Relaxed point defects in LaAsP4 (P21/m)

Each is one defect in a periodic cell, named by the atoms that it adds and removes. Nearby atoms may have rearranged, and its site needn't be the most stable one. Unless it was free, the lattice is the bulk crystal's, which may come from another functional.

One interstitial As atom (As9La8P32, charge +2, atomic moments summing to 0.5 μB), loosely relaxed in r2SCAN:
49
Lattice="-9.0864 0 -5.457 2.3556 0 -10.9432 1.1778 -9.8629 -5.4716" pbc="T T T"
P -4.19 -9.114 -18.728
P 0.046 -9.588 -17.165
P -4.946 -9.641 -16.787
P -4.949 -5.234 -16.787
As 0.741 -7.442 -16.159
La -2.219 -7.439 -15.6
P -3.185 -4.604 -15.623
La -6.747 -7.441 -15.509
As -5.783 -2.461 -14.212
As -0.539 -2.466 -14.082
P 1 -4.218 -14.002
P -4.07 -0.925 -13.866
P -4.171 -4.087 -13.795
P -0.373 -9.012 -13.475
P -0.371 -5.868 -13.474
P -5.568 -9.156 -13.279
P -5.568 -5.722 -13.279
As -4.005 -7.439 -13.128
As 1.312 -7.441 -13.05
La 2.442 -2.575 -11.81
P -1.203 -9.642 -11.595
P -1.2 -5.24 -11.593
La -2.649 -2.539 -11.641
P -6.262 -9.76 -11.339
P -6.265 -5.119 -11.339
P 0.675 -4.784 -10.525
P 0.627 -0.295 -10.47
P -4.39 -4.69 -10.271
La -2.903 -7.444 -10.196
P -4.362 -0.411 -10.15
La -7.78 -7.442 -9.974
As -6.963 -2.556 -8.74
P -0.008 -4.15 -8.58
As -1.715 -2.558 -8.606
P -0.18 -0.8 -8.531
P -5.249 -4.09 -8.395
P -5.351 -0.929 -8.324
P -1.327 -9.051 -8.082
P -1.324 -5.828 -8.081
As -4.927 -7.436 -7.786
P -6.548 -5.763 -7.786
As 0.292 -7.441 -7.6
La 1.262 -2.438 -6.339
P -2.301 -5.287 -6.22
La -3.828 -2.475 -6.175
P -0.507 -0.233 -5.053
P -0.541 -4.724 -4.996
P -5.566 -0.328 -4.799
P -1.191 -0.869 -3.109

One interstitial As atom (As9La8P32, charge +4, atomic moments summing to 0.5 μB), loosely relaxed in r2SCAN:
49
Lattice="-9.0864 0 -5.457 2.3556 0 -10.9432 1.1778 -9.8629 -5.4716" pbc="T T T"
P -4.286 -9.048 -18.96
As -1.98 -8.617 -18.554
P -5.07 -9.337 -16.99
P -5.06 -5.479 -16.996
P 0.162 -9.627 -16.857
P -3.393 -4.553 -15.986
La -1.693 -7.393 -15.524
As -5.949 -2.687 -14.214
As -0.641 -2.446 -14.249
P -4.15 -4.137 -13.994
P -4.379 -1.031 -14.043
P 1 -4.054 -13.878
P -5.4 -8.945 -13.475
P -5.404 -5.858 -13.48
P -0.333 -9.054 -13.344
As 1.282 -7.391 -13.252
P -0.334 -5.731 -13.344
As -3.731 -7.398 -13.086
La -2.606 -2.456 -11.825
La 2.517 -2.491 -11.715
P -6.325 -9.539 -11.603
P -6.322 -5.254 -11.605
P -1.068 -9.587 -11.382
P -1.063 -5.198 -11.381
P -4.554 -0.355 -10.505
P -4.625 -4.61 -10.436
P 0.741 -4.568 -10.322
La 2.014 -7.401 -10.216
P 0.792 -0.319 -10.231
La -2.748 -7.391 -10.1
As -1.817 -2.477 -8.782
As -7.077 -2.267 -8.73
P -5.514 -3.93 -8.569
P -5.303 -0.789 -8.515
P -0.134 -4.039 -8.427
P -0.177 -0.87 -8.4
P -6.623 -5.769 -8.02
P -1.375 -9.026 -7.831
P -1.381 -5.753 -7.844
As 0.263 -7.387 -7.694
As -4.337 -6.251 -7.599
La -3.78 -2.458 -6.35
La 1.325 -2.435 -6.23
P -2.201 -5.158 -5.925
P -5.818 -0.333 -4.948
P -0.397 -4.608 -4.772
P -0.443 -0.354 -4.847
La 0.89 -7.399 -4.689
P -1.315 -0.882 -2.953

One interstitial As atom (As9La8P32, charge -2, atomic moments summing to 0.5 μB), loosely relaxed in r2SCAN:
49
Lattice="-9.0864 0 -5.457 2.3556 0 -10.9432 1.1778 -9.8629 -5.4716" pbc="T T T"
P -4.259 -9.051 -18.816
P -0.126 -9.592 -17.266
P -5.116 -9.646 -16.944
P -4.933 -5.166 -16.775
P -3.087 -4.565 -15.734
La -1.741 -7.448 -15.56
La -6.827 -7.468 -15.511
As 1.117 -8.143 -15.041
As -5.723 -2.456 -14.262
As -0.692 -2.477 -14.18
P 0.989 -4.098 -14.014
P -4.032 -4.03 -13.879
P -4.076 -0.858 -13.887
P -1.071 -9.765 -13.513
P -0.247 -5.814 -13.367
P -5.511 -9.053 -13.287
P -5.43 -5.676 -13.339
As -3.863 -7.395 -13.13
As 1.65 -7.09 -12.972
La 2.469 -2.541 -11.815
La -2.58 -2.43 -11.579
P -0.835 -9.071 -11.513
P -1.111 -5.164 -11.511
P -6.189 -4.968 -11.454
P -6.277 -9.643 -11.367
P -0.018 -1.167 -10.796
P 0.769 -4.83 -10.434
P -4.36 -4.601 -10.266
P -4.483 -0.247 -10.295
La -2.908 -7.362 -10.124
La -7.663 -7.18 -10.037
As -6.973 -2.48 -8.837
P -0.181 -0.644 -8.677
P 0.103 -4.364 -8.455
P -5.218 -3.974 -8.395
As -1.486 -2.701 -8.366
P -5.363 -0.851 -8.43
P -1.372 -9.018 -8.054
P -1.343 -5.907 -7.896
P -6.513 -5.66 -7.765
As -4.955 -7.394 -7.674
As 0.303 -7.516 -7.539
La 1.144 -2.409 -6.476
La -3.576 -2.277 -6.291
P -2.31 -5.221 -6.104
P -0.509 -4.628 -4.974
P -0.498 -0.342 -4.975
P -5.567 -0.259 -4.833
P -1.348 -0.901 -3.075

One interstitial P atom (As8La8P33, charge +1), loosely relaxed in r2SCAN:
49
Lattice="-9.0864 0 -5.457 2.3556 0 -10.9432 1.1778 -9.8629 -5.4716" pbc="T T T"
P -4.201 -8.991 -18.984
P -5.164 -9.516 -17.143
P -5.133 -5.246 -17.023
P 0.052 -9.645 -16.792
P -3.258 -4.785 -15.961
La -1.71 -7.474 -15.507
As -5.54 -2.484 -14.207
As -0.883 -2.481 -14.204
P -3.977 -4.198 -14.024
P -3.977 -0.767 -14.027
P 0.783 -4.034 -13.757
P -5.377 -5.837 -13.51
P -5.457 -9.006 -13.437
P -0.238 -9.106 -13.311
As 1.3 -7.345 -13.251
P -0.436 -5.782 -13.281
As -3.755 -7.456 -13.1
La -7.356 -2.487 -11.754
La -2.776 -2.48 -11.775
P -6.338 -5.311 -11.667
La 2.479 -2.484 -11.688
P -6.315 -9.584 -11.551
P -1.062 -9.598 -11.384
P -1.127 -5.18 -11.328
P -4.563 -4.708 -10.497
P -4.569 -0.261 -10.499
P 0.744 -4.688 -10.28
P 0.747 -0.279 -10.279
La 2.173 -7.418 -10.217
La -2.882 -7.361 -10.041
As -1.779 -2.48 -8.849
P -5.313 -4.156 -8.556
As -6.935 -2.486 -8.614
P -5.316 -0.812 -8.557
P -0.095 -4.047 -8.404
P -0.088 -0.92 -8.402
P -6.632 -5.824 -7.966
P -1.612 -9.043 -7.802
As 0.122 -7.475 -7.776
P -1.424 -5.723 -7.846
As -4.932 -7.375 -7.627
La -3.923 -2.483 -6.373
P -2.25 -5.238 -5.917
P -1.029 -2.475 -5.691
P -5.615 -0.182 -5.022
La 0.995 -7.41 -4.749
P -0.555 -4.457 -4.699
P -0.549 -0.515 -4.687
P -1.576 -0.931 -2.804

One interstitial P atom (As8La8P33, charge +3), relaxed in r2SCAN:
49
Lattice="-9.0864 0 -5.457 2.3556 0 -10.9432 1.1778 -9.8629 -5.4716" pbc="T T T"
P -4.181 -9.056 -18.806
P -5.031 -9.609 -16.922
P 0.194 -9.45 -16.949
P -5.032 -5.191 -16.922
P 0.96 -7.401 -16.119
P -3.236 -4.615 -15.796
La -6.789 -7.403 -15.63
La -2.1 -7.404 -15.564
As -5.723 -2.436 -14.16
As -0.591 -2.353 -14.155
P -4.107 -4.088 -13.906
P 0.934 -4.092 -13.91
P -4.039 -0.85 -13.941
As 0.921 -7.4 -13.704
P -0.609 -9.189 -13.469
P -0.607 -5.611 -13.472
P -5.483 -9.068 -13.38
P -5.482 -5.733 -13.385
As -3.895 -7.4 -13.079
La -2.702 -2.49 -11.711
La 2.492 -2.515 -11.748
P -6.254 -9.698 -11.481
P -6.256 -5.102 -11.487
P -1.154 -9.584 -11.448
P -1.154 -5.216 -11.45
P -4.404 -4.682 -10.373
P 0.735 -4.715 -10.43
P -4.415 -0.327 -10.323
P 0.731 -0.26 -10.278
La -7.654 -7.399 -10.128
La -2.885 -7.401 -10.106
As -1.765 -2.588 -8.68
As -6.903 -2.501 -8.688
P -5.218 -4.086 -8.471
P -0.023 -4.113 -8.501
P -5.286 -0.85 -8.433
P -0.245 -0.844 -8.436
P -1.279 -8.973 -7.975
P -1.277 -5.828 -7.977
P -6.537 -5.742 -7.864
As -4.91 -7.399 -7.709
As 0.396 -7.402 -7.702
La 1.317 -2.422 -6.277
La -3.879 -2.445 -6.238
P -2.159 -5.348 -6.009
P -0.445 -0.228 -4.956
P -5.579 -0.256 -4.899
P -0.444 -4.675 -4.81
P -1.206 -0.828 -3.029

One interstitial P atom (As8La8P33, charge -1), loosely relaxed in r2SCAN:
49
Lattice="-9.0864 0 -5.457 2.3556 0 -10.9432 1.1778 -9.8629 -5.4716" pbc="T T T"
P -4.322 -9.105 -18.858
P -0.055 -9.633 -17.077
P -5.074 -9.626 -16.896
P -5.068 -5.141 -16.918
La -1.913 -7.411 -15.751
P -3.215 -4.601 -15.836
La -6.814 -7.406 -15.435
As -5.761 -2.467 -14.227
As -0.573 -2.451 -14.143
P 0.605 -7.414 -14.027
P 0.993 -4.188 -14.03
P -4.087 -4.07 -13.944
P -4.083 -0.878 -13.893
P -0.654 -5.655 -13.57
P -0.642 -9.164 -13.546
P -5.458 -9.097 -13.341
P -5.45 -5.708 -13.339
As -3.843 -7.404 -13.214
As 2.439 -7.213 -12.834
La 2.383 -2.5 -11.826
La -2.624 -2.513 -11.739
P -1.166 -9.534 -11.501
P -1.165 -5.276 -11.521
P -6.255 -9.651 -11.43
P -6.227 -5.138 -11.42
P 0.604 -0.225 -10.471
P 0.706 -4.753 -10.449
P -4.406 -0.356 -10.362
P -4.389 -4.63 -10.305
La -3.005 -7.406 -10.161
La -7.955 -7.368 -10.07
As -6.936 -2.479 -8.748
As -1.747 -2.502 -8.699
P -0.114 -4.149 -8.544
P -5.266 -0.872 -8.459
P -0.188 -0.772 -8.545
P -5.231 -4.039 -8.414
P -1.516 -9.03 -7.988
P -1.509 -5.787 -8.007
P -6.627 -5.672 -7.924
As -5.058 -7.406 -7.802
As 0.11 -7.41 -7.635
La 1.23 -2.441 -6.346
P -2.429 -5.191 -6.164
La -3.771 -2.426 -6.247
P -0.597 -4.688 -5.042
P -0.476 -0.206 -4.972
P -5.598 -0.304 -4.846
P -1.295 -0.799 -3.067

One interstitial P atom (As8La8P33, charge -3), loosely relaxed in r2SCAN:
49
Lattice="-9.0864 0 -5.457 2.3556 0 -10.9432 1.1778 -9.8629 -5.4716" pbc="T T T"
P -4.273 -9.045 -18.805
P -0.088 -9.576 -17.27
P -5.117 -9.657 -16.934
P -4.931 -5.14 -16.798
P -3.08 -4.585 -15.738
La -1.647 -7.486 -15.54
La -6.799 -7.438 -15.528
P 1.167 -8.166 -14.989
As -5.725 -2.464 -14.263
As -0.63 -2.436 -14.2
P 1.012 -4.085 -14.018
P -4.022 -4.033 -13.887
P -4.092 -0.851 -13.891
P -1.094 -9.797 -13.501
P -0.213 -5.802 -13.377
P -5.521 -9.048 -13.298
P -5.424 -5.676 -13.347
As -3.856 -7.4 -13.137
As 1.662 -7.11 -13.01
La 2.451 -2.527 -11.808
La -2.555 -2.424 -11.572
P -1.101 -5.194 -11.52
P -6.212 -4.966 -11.481
P -6.315 -9.628 -11.377
P -1.087 -9.365 -11.385
P -0.048 -1.147 -10.72
P 0.769 -4.827 -10.428
P -4.376 -4.602 -10.3
P -4.478 -0.25 -10.295
La -2.919 -7.387 -10.107
La -7.713 -7.168 -10.015
As -6.992 -2.478 -8.862
P -0.153 -0.376 -8.682
P 0.069 -4.375 -8.456
P -5.227 -3.97 -8.428
As -1.482 -2.706 -8.369
P -5.377 -0.857 -8.436
P -1.33 -9.013 -8.055
P -1.334 -5.944 -7.884
P -6.505 -5.659 -7.782
As 0.345 -7.515 -7.55
As -4.959 -7.398 -7.63
La 1.084 -2.375 -6.533
La -3.564 -2.289 -6.333
P -2.304 -5.259 -6.09
P -0.498 -4.631 -4.979
P -0.465 -0.274 -4.966
P -5.611 -0.268 -4.845
P -1.269 -0.877 -3.061

One interstitial P atom (As8La8P33, charge +2, atomic moments summing to 0.5 μB), loosely relaxed in r2SCAN:
49
Lattice="-9.0864 0 -5.457 2.3556 0 -10.9432 1.1778 -9.8629 -5.4716" pbc="T T T"
P -4.183 -9.067 -18.758
P 0.098 -9.41 -17.145
P -4.943 -9.621 -16.823
P -4.945 -5.179 -16.823
P 0.728 -7.403 -16.252
La -2.157 -7.404 -15.584
P -3.179 -4.58 -15.646
La -6.687 -7.403 -15.53
As -5.764 -2.423 -14.22
As -0.552 -2.419 -14.103
P 1 -4.164 -14.019
P -4.059 -0.876 -13.891
P -4.148 -4.047 -13.812
P -0.353 -8.977 -13.479
P -0.351 -5.822 -13.481
P -5.552 -9.124 -13.297
P -5.551 -5.677 -13.298
As -3.991 -7.4 -13.149
As 1.317 -7.4 -13.035
La 2.449 -2.529 -11.818
La -2.645 -2.465 -11.657
P -1.197 -9.628 -11.61
P -1.196 -5.173 -11.611
P -6.259 -9.706 -11.357
P -6.259 -5.095 -11.359
P 0.671 -4.753 -10.524
P 0.645 -0.261 -10.474
P -4.383 -4.642 -10.303
La -2.913 -7.401 -10.218
P -4.358 -0.363 -10.173
La -7.875 -7.4 -9.995
As -6.945 -2.517 -8.748
P -0.015 -4.103 -8.583
As -1.728 -2.523 -8.629
P -0.18 -0.772 -8.548
P -5.237 -4.061 -8.419
P -5.329 -0.893 -8.339
P -1.282 -8.978 -8.106
P -1.281 -5.821 -8.104
As -4.913 -7.399 -7.768
P -6.539 -5.732 -7.815
As 0.369 -7.4 -7.654
La 1.273 -2.406 -6.348
P -2.251 -5.388 -6.199
La -3.82 -2.472 -6.186
P -0.508 -0.186 -5.052
P -0.525 -4.675 -5.001
P -5.56 -0.295 -4.832
P -1.196 -0.835 -3.112

One interstitial P atom (As8La8P33, charge -2, atomic moments summing to 0.5 μB), relaxed in r2SCAN:
49
Lattice="-9.0864 0 -5.457 2.3556 0 -10.9432 1.1778 -9.8629 -5.4716" pbc="T T T"
P -4.262 -9.055 -18.814
P -0.114 -9.581 -17.267
P -5.113 -9.655 -16.941
P -4.944 -5.155 -16.784
P -3.09 -4.584 -15.741
La -1.667 -7.466 -15.56
La -6.799 -7.461 -15.507
P 1.12 -8.187 -14.901
As -5.718 -2.463 -14.264
As -0.679 -2.472 -14.193
P 0.996 -4.088 -14.017
P -4.026 -4.035 -13.881
P -4.076 -0.862 -13.883
P -1.072 -9.773 -13.51
P -0.256 -5.786 -13.369
P -5.494 -9.05 -13.286
P -5.42 -5.684 -13.338
As -3.841 -7.397 -13.153
As 1.596 -7.126 -12.974
La 2.468 -2.525 -11.815
La -2.553 -2.42 -11.572
P -0.881 -9.101 -11.504
P -1.116 -5.165 -11.507
P -6.198 -4.999 -11.452
P -6.266 -9.632 -11.364
P 0.009 -1.115 -10.777
P 0.768 -4.833 -10.436
P -4.37 -4.594 -10.274
P -4.477 -0.242 -10.299
La -2.94 -7.361 -10.125
La -7.737 -7.21 -10.027
As -6.98 -2.473 -8.848
P -0.148 -0.526 -8.677
P 0.092 -4.371 -8.459
P -5.237 -3.98 -8.406
As -1.464 -2.684 -8.376
P -5.358 -0.857 -8.438
P -1.376 -9.013 -8.064
P -1.341 -5.92 -7.901
P -6.533 -5.666 -7.776
As -4.968 -7.392 -7.663
As 0.307 -7.522 -7.548
La 1.13 -2.404 -6.499
La -3.582 -2.305 -6.314
P -2.307 -5.233 -6.106
P -0.506 -4.637 -4.974
P -0.497 -0.325 -4.984
P -5.563 -0.267 -4.828
P -1.344 -0.889 -3.082

La in place of one As atom (As7La9P32, charge +2), loosely relaxed in r2SCAN:
48
Lattice="-9.0864 0 -5.457 2.3556 0 -10.9432 1.1778 -9.8629 -5.4716" pbc="T T T"
P -4.135 -8.997 -18.762
P -0.124 -9.457 -17.054
P -4.972 -9.559 -16.85
P -4.917 -5.257 -16.843
La -2.237 -7.359 -15.836
P -3.24 -4.561 -15.581
La -6.567 -7.394 -15.456
As -5.956 -2.587 -14.18
As -0.538 -2.422 -14.152
P 1.067 -4.122 -14.056
P -4.313 -0.958 -13.87
P -4.214 -4.066 -13.747
P -0.386 -9.07 -13.554
P -0.379 -5.706 -13.55
P -5.361 -8.987 -13.149
P -5.363 -5.834 -13.129
As 1.111 -7.391 -12.896
As -3.652 -7.407 -12.824
La 2.359 -2.478 -11.768
P -1.155 -4.862 -11.722
La -2.677 -2.332 -11.71
P -6.279 -9.538 -11.267
P -6.255 -5.279 -11.236
La -1.107 -7.374 -10.504
P 0.561 -0.215 -10.546
P 0.655 -4.786 -10.449
P -4.429 -4.536 -10.252
P -4.419 -0.319 -10.146
La -4.602 -7.433 -9.476
As -1.743 -2.501 -8.69
As -7.069 -2.418 -8.687
P -0.132 -0.804 -8.599
P -0.164 -4.172 -8.513
P -5.369 -4.002 -8.386
P -5.361 -0.875 -8.307
P -1.564 -8.968 -7.977
P -1.567 -5.81 -7.951
P -6.248 -5.864 -7.697
As 0.129 -7.39 -7.616
La 1.18 -2.452 -6.279
La -3.853 -2.569 -6.22
P -2.349 -0.03 -6.246
P -2.448 -5.299 -6.074
P -0.576 -4.709 -5.047
P -0.531 -0.124 -4.987
P -5.669 -0.448 -4.769
La 0.776 -7.409 -4.454
P -1.328 -0.74 -3.047

La in place of one As atom (As7La9P32, charge +4), loosely relaxed in r2SCAN:
48
Lattice="-9.0864 0 -5.457 2.3556 0 -10.9432 1.1778 -9.8629 -5.4716" pbc="T T T"
P -4.654 -9.223 -18.868
P -0.177 -9.535 -17.17
P -4.468 -8.761 -16.796
P -4.487 -6.025 -16.8
P -3.145 -4.706 -15.747
La -6.836 -7.403 -15.466
La -1.672 -7.396 -15.318
As -5.687 -2.416 -14.225
As -0.64 -2.433 -14.239
P 1.011 -4.068 -14.109
P -4.153 -4.132 -13.918
P -4.124 -0.706 -13.887
P -5.559 -9.082 -13.315
P -0.262 -9.108 -13.298
P -5.561 -5.72 -13.314
P -0.256 -5.68 -13.297
As -3.979 -7.399 -13.168
As 1.302 -7.396 -13.029
La -2.736 -2.443 -11.771
La 2.397 -2.42 -11.787
P -0.93 -4.85 -11.451
P -6.326 -9.602 -11.388
P -6.325 -5.193 -11.386
La -2.145 -7.381 -10.645
P 0.494 -0.179 -10.564
P -4.453 -9.785 -10.252
P 0.889 -4.614 -10.261
P -4.315 -0.225 -10.266
P -4.451 -5.023 -10.249
As -1.817 -2.499 -8.769
As -6.857 -2.527 -8.749
P -0.172 -0.86 -8.634
P -0.157 -4.092 -8.453
P -5.291 -4.236 -8.41
P -5.327 -0.807 -8.443
P -1.549 -8.992 -8.066
P -1.545 -5.794 -8.066
La -4.568 -7.425 -7.952
P -6.993 -5.584 -7.93
As 0.077 -7.395 -7.764
La -3.91 -2.489 -6.297
La 1.226 -2.509 -6.313
P -2.528 -5.257 -6.227
P -2.124 -0.065 -5.98
P -0.678 -4.75 -5.095
P -0.303 -0.316 -4.795
La 0.875 -7.395 -4.674
P -1.344 -0.833 -2.984

La in place of one As atom (As7La9P32, charge +3, atomic moments summing to 0.5 μB), loosely relaxed in r2SCAN:
48
Lattice="-9.0864 0 -5.457 2.3556 0 -10.9432 1.1778 -9.8629 -5.4716" pbc="T T T"
P -4.266 -9.041 -18.817
P -0.14 -9.435 -17.067
P -4.887 -9.342 -16.799
P -4.879 -5.342 -16.783
La -2.205 -7.353 -15.773
P -3.227 -4.554 -15.575
La -6.641 -7.362 -15.403
As -5.933 -2.58 -14.178
P 1.084 -4.115 -14.08
As -0.53 -2.419 -14.141
P -4.295 -0.955 -13.835
P -4.193 -4.06 -13.728
P -0.36 -9.067 -13.554
P -0.349 -5.712 -13.572
P -5.368 -8.996 -13.15
P -5.348 -5.831 -13.111
As 1.145 -7.389 -12.911
As -3.657 -7.422 -12.78
P -1.161 -4.862 -11.766
La 2.349 -2.475 -11.774
La -2.622 -2.317 -11.703
P -6.281 -9.567 -11.267
P -6.24 -5.255 -11.225
P 0.54 -0.219 -10.569
La -1.095 -7.375 -10.526
P 0.634 -4.766 -10.469
P -4.417 -4.535 -10.225
P -4.44 -0.359 -10.18
La -4.61 -7.437 -9.475
As -7.065 -2.475 -8.689
As -1.756 -2.489 -8.673
P -0.123 -0.81 -8.609
P -0.187 -4.168 -8.526
P -5.351 -4.034 -8.342
P -5.385 -0.901 -8.319
P -1.572 -8.964 -7.992
P -1.588 -5.811 -7.977
P -6.296 -5.896 -7.684
As 0.111 -7.381 -7.624
La 1.172 -2.469 -6.292
P -2.327 -0.046 -6.258
La -3.823 -2.575 -6.212
P -2.476 -5.309 -6.101
P -0.604 -4.694 -5.095
P -0.513 -0.131 -4.989
P -5.672 -0.449 -4.751
La 0.757 -7.392 -4.493
P -1.323 -0.733 -3.05

As in place of one La atom (As9La7P32, charge +2), loosely relaxed in r2SCAN:
48
Lattice="-9.0864 0 -5.457 2.3556 0 -10.9432 1.1778 -9.8629 -5.4716" pbc="T T T"
P -4.341 -9.038 -19.063
P -5.149 -9.553 -17.117
P -5.142 -5.154 -17.016
P 0.164 -9.747 -16.841
P -3.282 -4.77 -15.897
La -1.719 -7.475 -15.613
La -6.895 -7.43 -15.593
As -5.691 -2.528 -14.24
P -4.074 -4.185 -13.977
P -4.12 -0.844 -13.966
P 0.976 -4.117 -13.929
P -5.283 -9.109 -13.508
P -0.253 -9.051 -13.431
P -5.471 -5.824 -13.366
P -0.37 -5.774 -13.401
As 1.378 -7.336 -13.306
As -3.791 -7.417 -13.051
La -2.677 -2.491 -11.814
La 2.169 -2.546 -11.7
La -7.678 -2.405 -11.728
P -1.033 -9.506 -11.481
P -6.357 -5.179 -11.491
P -1.144 -5.186 -11.462
P -4.465 -0.285 -10.652
P -4.522 -4.66 -10.398
P 0.685 -4.776 -10.287
P 0.856 -0.173 -10.262
La -2.85 -7.354 -10.041
As -1.751 -2.442 -8.773
P -5.054 -0.791 -8.673
As -6.762 -2.415 -8.458
P -5.202 -4.19 -8.421
P -0.138 -4.078 -8.426
P -0.056 -0.851 -8.449
P -6.661 -5.782 -7.96
P -1.433 -8.997 -7.777
P -1.466 -5.741 -7.847
As -5.05 -7.437 -7.713
As 0.169 -7.341 -7.358
La -3.842 -2.425 -6.339
P -7.117 -0.439 -6.305
P -2.35 -5.162 -5.974
P -0.51 -4.631 -4.916
P -0.415 -0.272 -4.883
P -5.572 -0.18 -4.895
As 0.731 -6.707 -4.576
As -2.929 -2.416 -3.307
P -1.27 -0.791 -2.994

As in place of one La atom (As9La7P32, charge -2), loosely relaxed in r2SCAN:
48
Lattice="-9.0864 0 -5.457 2.3556 0 -10.9432 1.1778 -9.8629 -5.4716" pbc="T T T"
P -4.244 -9.028 -18.901
La -6.555 -2.464 -17.198
P 0.052 -9.688 -16.977
P -5.031 -9.587 -16.973
P -5.038 -5.205 -16.891
P -3.237 -4.701 -15.739
La -1.681 -7.44 -15.545
As -0.532 -2.552 -14.23
As -5.719 -2.456 -14.156
P 1.121 -4.157 -13.902
P -4.126 -4.129 -13.858
P -4.039 -0.836 -13.925
P -5.464 -9.081 -13.373
P -0.323 -9.062 -13.39
P -5.495 -5.805 -13.386
P -0.248 -5.822 -13.381
As 1.377 -7.475 -13.303
As -3.828 -7.409 -13.124
La -2.611 -2.53 -11.75
P -1.144 -9.67 -11.496
P -6.277 -9.588 -11.469
P -1.102 -5.252 -11.477
P -6.342 -4.967 -11.517
P -4.449 -4.787 -10.364
P 0.711 -4.655 -10.37
P -4.4 -0.308 -10.38
P 0.703 -0.303 -10.392
La -2.901 -7.467 -10.078
La 2.171 -7.406 -10.144
As -6.863 -2.503 -8.698
As -1.833 -2.503 -8.707
P -5.234 -4.165 -8.452
P -0.152 -4.111 -8.464
P -0.164 -0.866 -8.54
P -5.232 -0.84 -8.473
P -1.528 -9.093 -7.946
P -6.579 -5.819 -7.857
P -1.485 -5.799 -7.915
As 0.13 -7.435 -7.68
As -4.917 -7.435 -7.613
La -3.885 -2.514 -6.3
La 1.281 -2.35 -6.319
P -2.31 -5.217 -5.994
As 1.086 -6.371 -5.161
P -0.432 -4.586 -4.998
P -5.606 -0.309 -4.921
P -0.477 -0.257 -4.9
P -1.285 -0.86 -3.007

As in place of one La atom (As9La7P32, charge -1, atomic moments summing to 0.4 μB), loosely relaxed in r2SCAN:
48
Lattice="-9.0864 0 -5.457 2.3556 0 -10.9432 1.1778 -9.8629 -5.4716" pbc="T T T"
P -4.26 -9.035 -18.898
P 0.057 -9.674 -16.971
P -5.017 -9.594 -16.96
P -5.075 -5.211 -16.947
P -3.266 -4.725 -15.789
La -6.877 -7.422 -15.612
La -1.697 -7.46 -15.547
As -5.71 -2.456 -14.155
As -0.494 -2.523 -14.23
P 1.123 -4.172 -13.906
P -4.12 -4.137 -13.898
P -4.044 -0.827 -13.925
P -5.461 -9.086 -13.372
P -0.329 -9.06 -13.387
P -5.494 -5.805 -13.4
P -0.271 -5.816 -13.374
As 1.361 -7.462 -13.29
As -3.839 -7.412 -13.124
La -2.613 -2.521 -11.772
La 2.525 -2.46 -11.736
P -1.146 -9.656 -11.487
P -6.278 -9.586 -11.467
P -1.106 -5.233 -11.468
P -6.343 -5.013 -11.523
P -4.468 -4.786 -10.379
P -4.385 -0.315 -10.373
P 0.698 -0.306 -10.383
P 0.717 -4.673 -10.349
La -2.928 -7.469 -10.084
As -6.864 -2.496 -8.705
As -1.838 -2.502 -8.715
P -5.242 -4.154 -8.466
P -0.15 -4.095 -8.463
P -0.177 -0.863 -8.534
P -5.231 -0.843 -8.473
P -1.462 -9.05 -7.896
P -6.593 -5.805 -7.91
P -1.474 -5.783 -7.912
As -4.951 -7.428 -7.627
As 0.189 -7.373 -7.594
La -3.891 -2.502 -6.289
La 1.284 -2.335 -6.321
P -2.304 -5.233 -5.994
As 1.079 -6.506 -5.128
P -0.439 -4.628 -4.985
P -5.611 -0.302 -4.917
P -0.471 -0.233 -4.903
P -1.247 -0.835 -2.997

As in place of one P atom (As9La8P31, charge +2), loosely relaxed in r2SCAN:
48
Lattice="-9.0864 0 -5.457 2.3556 0 -10.9432 1.1778 -9.8629 -5.4716" pbc="T T T"
As -4.656 -9.341 -18.99
P 0.046 -9.57 -16.913
P -4.818 -5.416 -16.892
P -4.975 -9.264 -16.828
P -3.093 -4.75 -15.72
La -2.036 -7.648 -15.411
As -5.545 -2.493 -14.261
P 0.902 -4.199 -14.165
As -0.606 -2.43 -14.219
P -3.963 -0.805 -13.975
P -4 -4.214 -13.857
P -5.708 -9.106 -13.374
P -0.245 -9.031 -13.359
P -0.364 -5.836 -13.421
P -5.54 -5.734 -13.38
As -4.064 -7.504 -13.063
As 1.366 -7.374 -13.136
La 2.407 -2.577 -11.818
La -2.594 -2.487 -11.76
La -7.592 -2.321 -11.805
P -1.057 -9.609 -11.46
P -1.119 -5.202 -11.517
P -6.329 -5.092 -11.484
P -6.431 -9.729 -11.446
P -4.457 -4.639 -10.422
P 0.719 -4.636 -10.446
P -4.641 -0.551 -10.369
P 0.706 -0.291 -10.389
La -2.811 -7.378 -10.175
La -8.082 -7.361 -10.113
La 2.099 -7.345 -10.094
As -7.078 -2.664 -8.735
As -1.772 -2.448 -8.721
P -5.253 -4.076 -8.505
P -0.039 -4.002 -8.529
P -0.122 -0.838 -8.482
P -5.544 -0.933 -8.432
P -1.383 -5.686 -8.205
P -1.498 -9.047 -7.909
P -6.16 -5.965 -7.789
As 0.117 -7.368 -7.658
As -4.114 -7.051 -7.345
P -2.615 -5.135 -6.523
La -3.888 -2.361 -6.3
P -0.888 -4.955 -5.158
P -5.67 -0.122 -4.962
P -0.413 -0.287 -4.871
P -1.276 -0.837 -2.979
